Relaxed structures: F-43m GaSb(110) on Pnma GeS(001)

3 cells of GaSb(110) on 2 of GeS(001), with [1-1-2] along [010]; the film is strained by −0.6% and −3.7% in the plane and +1.6% along its normal. The learned potential PET-MAD placed the film on the substrate, for up to three pairs of terminations. DFT then relaxed up to 6 Å on each side of the interface, with the rest of the substrate held and the rest of the film rigid, and the same atoms of each slab alone.

The interface (33 Ga, 40 Ge, 40 S and 33 Sb atoms), relaxed in r2SCAN+rVV10:
146
Lattice="7.2042 0 0 0 10.5188 0 0 0 60.48" pbc="T T F"
Ge 2.708 0.469 6.907
Ge 6.31 0.469 6.907
S 0.908 1.477 8.177
S 4.51 1.477 8.177
S 2.705 8.924 8.191
S 6.307 8.924 8.191
Ge 0.899 3.919 8.665
Ge 4.501 3.919 8.665
Ge 0.903 9.251 9.786
Ge 4.505 9.251 9.786
S 2.7 3.632 10.243
S 6.302 3.632 10.243
S 0.902 6.888 10.369
S 4.505 6.888 10.369
Ge 2.708 1.262 10.973
Ge 6.31 1.262 10.973
Ge 2.705 6.58 11.961
Ge 6.307 6.58 11.961
S 0.909 1.608 12.56
S 4.511 1.608 12.56
S 2.702 8.924 12.668
S 6.304 8.924 12.668
Ge 0.9 3.96 13.217
Ge 4.503 3.96 13.217
Ge 0.9 9.219 14.264
Ge 4.503 9.219 14.264
S 2.702 3.664 14.812
S 6.304 3.664 14.812
S 0.9 6.854 14.873
S 4.503 6.854 14.873
Ge 2.702 1.299 15.422
Ge 6.304 1.299 15.422
Ge 2.702 6.559 16.468
Ge 6.304 6.559 16.468
S 0.9 1.595 17.017
S 4.503 1.595 17.017
S 2.702 8.924 17.078
S 6.304 8.924 17.078
Ge 0.9 3.96 17.626
Ge 4.503 3.96 17.626
Ge 0.9 9.219 18.673
Ge 4.503 9.219 18.673
S 2.702 3.664 19.221
S 6.304 3.664 19.221
S 0.9 6.854 19.282
S 4.503 6.854 19.282
Ge 2.702 1.299 19.831
Ge 6.304 1.299 19.831
Ge 2.702 6.559 20.878
Ge 6.304 6.559 20.878
S 0.9 1.595 21.426
S 4.503 1.595 21.426
S 2.702 8.924 21.487
S 6.304 8.924 21.487
Ge 0.9 3.96 22.036
Ge 4.503 3.96 22.036
Ge 0.9 9.219 23.082
Ge 4.503 9.219 23.082
S 2.699 3.674 23.635
S 6.305 3.668 23.65
S 0.904 6.846 23.711
S 4.498 6.85 23.724
Ge 2.699 1.323 24.298
Ge 6.307 1.321 24.371
Ge 2.696 6.51 25.292
Ge 6.307 6.487 25.288
S 0.945 1.606 25.943
S 4.458 1.621 25.922
S 2.679 8.928 25.936
S 6.309 8.912 25.974
Ge 0.78 3.956 26.62
Ge 4.615 3.985 26.586
Ge 0.92 9.278 27.514
Ge 4.458 9.309 27.508
S 6.277 3.517 28.135
S 0.812 6.792 28.14
S 4.545 6.858 28.126
S 2.728 3.762 28.211
Ge 2.668 5.843 29.155
Ge 6.287 7.414 29.712
Sb 0.915 1.828 30.889
Sb 3.241 8.95 31.057
Sb 5.576 5.369 31.356
Ga 3.131 6.366 31.54
Ga 5.843 2.756 31.625
Ga 0.891 9.85 31.698
Ga 1.737 2.629 33.331
Ga 4.136 9.694 33.43
Sb 4.237 1.82 33.503
Sb 1.86 5.27 33.537
Ga 6.645 6.212 33.59
Sb 6.607 8.832 33.579
Sb 0.689 1.827 35.655
Ga 5.428 2.678 35.711
Sb 5.458 5.302 35.734
Ga 3.017 6.186 35.712
Sb 3.058 8.822 35.685
Ga 0.618 9.725 35.735
Sb 4.254 1.806 37.898
Ga 1.811 2.687 37.898
Sb 1.852 5.313 37.898
Ga 6.614 6.194 37.898
Sb 6.655 8.819 37.898
Ga 4.212 9.7 37.898
Sb 0.652 1.806 40.093
Ga 5.413 2.687 40.093
Sb 5.455 5.313 40.093
Ga 3.012 6.194 40.093
Sb 3.053 8.819 40.093
Ga 0.61 9.7 40.093
Sb 4.254 1.806 42.288
Ga 1.811 2.687 42.288
Sb 1.852 5.313 42.288
Ga 6.614 6.194 42.288
Sb 6.655 8.819 42.288
Ga 4.212 9.7 42.288
Sb 0.652 1.806 44.483
Ga 5.413 2.687 44.483
Sb 5.455 5.313 44.483
Ga 3.012 6.194 44.483
Sb 3.053 8.819 44.483
Ga 0.61 9.7 44.483
Sb 4.254 1.806 46.678
Ga 1.811 2.687 46.679
Sb 1.852 5.313 46.678
Ga 6.614 6.194 46.679
Sb 6.655 8.819 46.678
Ga 4.212 9.7 46.679
Sb 0.67 1.822 48.894
Ga 5.424 2.701 48.85
Sb 5.472 5.328 48.894
Ga 3.022 6.207 48.85
Sb 3.071 8.835 48.894
Ga 0.621 9.713 48.85
Sb 4.245 1.805 51.021
Sb 1.844 5.311 51.021
Sb 6.647 8.817 51.021
Ga 1.784 2.674 51.166
Ga 6.587 6.18 51.166
Ga 4.186 9.686 51.166
Ga 5.803 2.956 52.761
Ga 3.401 6.462 52.761
Ga 1 9.968 52.761
Sb 0.852 1.932 53.555
Sb 5.655 5.438 53.555
Sb 3.254 8.944 53.555

The strained slab of F-43m GaSb(110) alone (33 Ga and 33 Sb atoms), relaxed in r2SCAN+rVV10:
66
Lattice="7.2042 0 0 0 10.5188 0 0 0 35.84" pbc="T T F"
Sb 0.862 1.92 6.65
Sb 5.665 5.427 6.651
Sb 3.263 8.933 6.651
Ga 5.802 2.934 7.431
Ga 3.401 6.44 7.431
Ga 0.999 9.946 7.43
Ga 1.774 2.674 9.043
Ga 6.577 6.181 9.043
Ga 4.175 9.687 9.043
Sb 4.238 1.802 9.184
Sb 1.837 5.308 9.184
Sb 6.639 8.815 9.184
Sb 0.667 1.824 11.306
Sb 5.47 5.33 11.306
Sb 3.068 8.836 11.306
Ga 5.419 2.702 11.363
Ga 3.018 6.208 11.363
Ga 0.617 9.714 11.363
Sb 4.245 1.813 13.529
Ga 1.802 2.694 13.529
Sb 1.844 5.32 13.529
Ga 6.605 6.2 13.529
Sb 6.646 8.826 13.529
Ga 4.204 9.707 13.529
Sb 0.643 1.813 15.724
Ga 5.405 2.694 15.725
Sb 5.446 5.32 15.724
Ga 3.003 6.2 15.725
Sb 3.045 8.826 15.724
Ga 0.602 9.707 15.725
Sb 4.245 1.813 17.919
Ga 1.802 2.694 17.92
Sb 1.844 5.32 17.919
Ga 6.605 6.2 17.92
Sb 6.646 8.826 17.919
Ga 4.204 9.707 17.92
Sb 0.643 1.813 20.114
Ga 5.405 2.694 20.115
Sb 5.446 5.32 20.114
Ga 3.003 6.2 20.115
Sb 3.045 8.826 20.114
Ga 0.602 9.707 20.115
Sb 4.245 1.813 22.31
Ga 1.802 2.694 22.31
Sb 1.844 5.32 22.31
Ga 6.605 6.2 22.31
Sb 6.646 8.826 22.31
Ga 4.204 9.707 22.31
Sb 0.661 1.829 24.526
Ga 5.415 2.708 24.482
Sb 5.464 5.335 24.526
Ga 3.014 6.214 24.482
Sb 3.062 8.841 24.526
Ga 0.612 9.72 24.482
Sb 4.237 1.812 26.652
Sb 1.835 5.318 26.652
Sb 6.638 8.824 26.652
Ga 1.776 2.681 26.797
Ga 6.579 6.187 26.797
Ga 4.177 9.693 26.797
Ga 5.794 2.963 28.392
Ga 3.393 6.469 28.392
Ga 0.991 9.975 28.392
Sb 0.844 1.939 29.186
Sb 5.646 5.445 29.186
Sb 3.245 8.951 29.186
